Relaxed crystal structures

Ca3SiO5 (P63mc), relaxed in r2SCAN:
{"group": "P6_3mc", "cell": {"a": 7.193, "c": 5.464}, "sites": [["Ca", "6c", 0.1511, 0.8489, 0], ["Si", "2b", "1/3", "2/3", 0.464], ["O", "2a", 0, 0, 0.2573], ["O", "2b", "1/3", "2/3", 0.161], ["O", "6c", 0.2095, 0.7905, 0.5631]]}

Zn2SiO5 (Imm2), relaxed in r2SCAN:
{"group": "Imm2", "cell": {"a": 7.686, "b": 11.125, "c": 5.078}, "sites": [["Zn", "8e", 0.2222, 0.1541, 0], ["Si", "4d", 0, 0.1376, 0.488], ["O", "2a", 0, 0, 0.3782], ["O", "2b", 0, 0.5, 0.629], ["O", "4c", 0.3471, 0, 0.9613], ["O", "4d", 0, 0.1431, 0.8072], ["O", "8e", 0.1733, 0.1996, 0.3665]]}

Zn2SiO4 (R-3), relaxed in r2SCANh:
{"group": "R-3", "cell": {"a": 13.915, "c": 9.274}, "sites": [["Zn", "18f", 0.017, 0.2093, 0.0844], ["Zn", "18f", 0.0222, 0.2144, 0.4184], ["Si", "18f", 0.2114, 0.1958, 0.2496], ["O", "18f", 0.1051, 0.2156, 0.2501], ["O", "18f", 0.3219, 0.3183, 0.2511], ["O", "18f", 0.208, 0.126, 0.3931], ["O", "18f", 0.2056, 0.1287, 0.1036]]}

NbSiO4 (Pmmn), relaxed in r2SCAN:
{"group": "Pmmn", "origin": 2, "cell": {"a": 5.67, "b": 6.008, "c": 8.151}, "sites": [["Nb", "4e", 0.25, 0.0212, 0.7562], ["Si", "2a", 0.25, 0.25, 0.112], ["Si", "2b", 0.25, 0.75, 0.4059], ["O", "4e", 0.25, 0.0333, 0.993], ["O", "4e", 0.25, 0.9678, 0.5194], ["O", "4f", 0.4961, 0.25, 0.2199], ["O", "4f", 0.5199, 0.25, 0.7175]]}

NbSiO4 (Amm2), relaxed in r2SCAN:
{"group": "Amm2", "cell": {"a": 5.975, "b": 5.702, "c": 8.138}, "sites": [["Nb", "4c", 0.2318, 0, 0.006], ["Si", "2a", 0, 0, 0.3584], ["Si", "2b", 0.5, 0, 0.6497], ["O", "4c", 0.219, 0, 0.2447], ["O", "4c", 0.2837, 0, 0.7711], ["O", "4d", 0, 0.23, 0.4786], ["O", "4e", 0.5, 0.2435, 0.5386]]}

NbSiO4 (Pnma), relaxed in r2SCAN:
{"group": "Pnma", "cell": {"a": 8.109, "b": 6.044, "c": 11.325}, "sites": [["Nb", "8d", 0.2513, 0.0235, 0.1249], ["Si", "4c", 0.6082, 0.25, 0.1166], ["Si", "4c", 0.6006, 0.25, 0.6337], ["O", "8d", 0.4908, 0.0348, 0.1217], ["O", "8d", 0.4839, 0.0336, 0.6287], ["O", "4c", 0.7253, 0.25, 0.2365], ["O", "4c", 0.7173, 0.25, 0.5133], ["O", "4c", 0.7148, 0.25, 0.7528], ["O", "4c", 0.7221, 0.25, -0.0026]]}

BaSi2O5 (C2/c), relaxed in r2SCAN:
{"group": "C2/c", "cell": {"a": 23.231, "b": 4.657, "c": 13.655, "beta": 97.53}, "sites": [["Ba", "4a", 0, 0, 0], ["Ba", "8f", 0.1638, 0.4523, 0.4362], ["Si", "8f", 0.0664, 0.1069, 0.7711], ["Si", "8f", 0.1022, 0.4116, 0.1504], ["Si", "8f", 0.237, 0.3758, 0.1795], ["O", "4e", 0, 0.77, 0.25], ["O", "8f", 0.0705, 0.4665, 0.5498], ["O", "8f", 0.0693, 0.1217, 0.1807], ["O", "8f", 0.0864, 0.0064, 0.3789], ["O", "8f", 0.1077, 0.3792, 0.7476], ["O", "8f", 0.1687, 0.322, 0.1355], ["O", "8f", 0.2297, 0.0072, 0.9061], ["O", "8f", 0.2369, 0.4354, 0.7806]]}
